Relaxed surfaces of TiAl5Ru4 (Cmmm)

Miller indices refer to the conventional cell with roughly a = 14.2 Å, b = 4.4 Å, c = 4.4 Å. A slab's termination, or an adsorbate's site, needn't be the most stable one. Unless it was free, the lattice is the bulk crystal's, which may come from another functional.

A (100) slab (5 Al, 4 Ru and 1 Ti atoms), relaxed in RPBE:
10
Lattice="4.4212 0 0 0 4.4179 0 0 0 20.4176" pbc="T T F"
Al 0 0 7.393
Al 2.211 2.209 7.41
Ru 2.211 0 8.622
Ru 0 2.209 8.622
Ti 0 0 10.209
Al 2.211 2.209 10.209
Ru 2.211 0 11.796
Ru 0 2.209 11.796
Al 0 0 13.025
Al 2.211 2.209 13.008

A (100) slab with H added as an adsorbate (10 Al, 1 H, 8 Ru and 2 Ti atoms), relaxed in RPBE with the first 12 atoms held:
21
Lattice="4.4212 4.4179 0 -4.4212 4.4179 0 0 0 20.4176" pbc="T T F"
Al 0 0 6.143
Al 0 4.418 6.143
Al -2.211 2.209 6.16
Al 2.211 2.209 6.16
Ru 0 2.209 7.372
Ru -2.211 4.418 7.372
Ru 2.211 4.418 7.372
Ru 0 6.627 7.372
Ti 0 0 8.959
Al -2.211 2.209 8.959
Al 2.211 2.209 8.959
Ti 0 4.418 8.959
Ru 0.013 2.209 10.527
Ru -2.21 4.431 10.527
Ru 2.211 4.405 10.527
Ru -0.013 6.627 10.528
Al -2.21 2.209 11.712
Al 0 0 11.754
Al 0 4.418 11.754
Al 2.21 2.209 12.026
H 2.21 2.209 13.646

A (100) slab with H added as an adsorbate (10 Al, 1 H, 8 Ru and 2 Ti atoms), relaxed in RPBE with the first 12 atoms held:
21
Lattice="4.4212 4.4179 0 -4.4212 4.4179 0 0 0 20.4176" pbc="T T F"
Al 0 0 6.143
Al 0 4.418 6.143
Al -2.211 2.209 6.16
Al 2.211 2.209 6.16
Ru 0 2.209 7.372
Ru -2.211 4.418 7.372
Ru 2.211 4.418 7.372
Ru 0 6.627 7.372
Ti 0 0 8.959
Al -2.211 2.209 8.959
Al 2.211 2.209 8.959
Ti 0 4.418 8.959
Ru 0 6.627 10.468
Ru -2.211 4.418 10.568
Ru 2.211 4.418 10.568
Ru 0 2.209 10.668
Al 0 4.501 11.78
Al -2.133 6.627 11.754
Al 2.133 6.627 11.754
Al 0 8.752 11.78
H 0 2.209 12.345

A (100) slab with CO added as an adsorbate (10 Al, 1 C, 1 O, 8 Ru and 2 Ti atoms), relaxed in RPBE with the first 12 atoms held:
22
Lattice="4.4212 4.4179 0 -4.4212 4.4179 0 0 0 20.4176" pbc="T T F"
Al 0 0 6.143
Al 0 4.418 6.143
Al -2.211 2.209 6.16
Al 2.211 2.209 6.16
Ru 0 2.209 7.372
Ru -2.211 4.418 7.372
Ru 2.211 4.418 7.372
Ru 0 6.627 7.372
Ti 0 0 8.959
Al -2.211 2.209 8.959
Al 2.211 2.209 8.959
Ti 0 4.418 8.959
Ru -0.011 2.209 10.542
Ru -2.21 4.408 10.542
Ru 2.21 4.429 10.542
Ru 0.01 6.627 10.542
Al 2.211 2.209 11.737
Al 0 0 11.767
Al -2.211 2.21 11.849
Al 0 4.418 11.768
C 2.21 6.623 13.891
O 2.212 6.617 15.048

A (100) slab with CO added as an adsorbate (10 Al, 1 C, 1 O, 8 Ru and 2 Ti atoms), relaxed in RPBE with the first 12 atoms held:
22
Lattice="4.4212 4.4179 0 -4.4212 4.4179 0 0 0 20.4176" pbc="T T F"
Al 0 0 6.143
Al 0 4.418 6.143
Al -2.211 2.209 6.16
Al 2.211 2.209 6.16
Ru 0 2.209 7.372
Ru -2.211 4.418 7.372
Ru 2.211 4.418 7.372
Ru 0 6.627 7.372
Ti 0 0 8.959
Al -2.211 2.209 8.959
Al 2.211 2.209 8.959
Ti 0 4.418 8.959
Ru -2.229 4.431 10.505
Ru 2.234 4.427 10.51
Ru 0.002 6.612 10.49
Ru -0.022 2.274 10.691
Al -2.15 6.631 11.722
Al -0.002 8.79 11.751
Al 0.118 4.565 11.89
Al 2.034 6.543 11.896
C -0.708 2.715 12.649
O -0.172 3.572 13.477
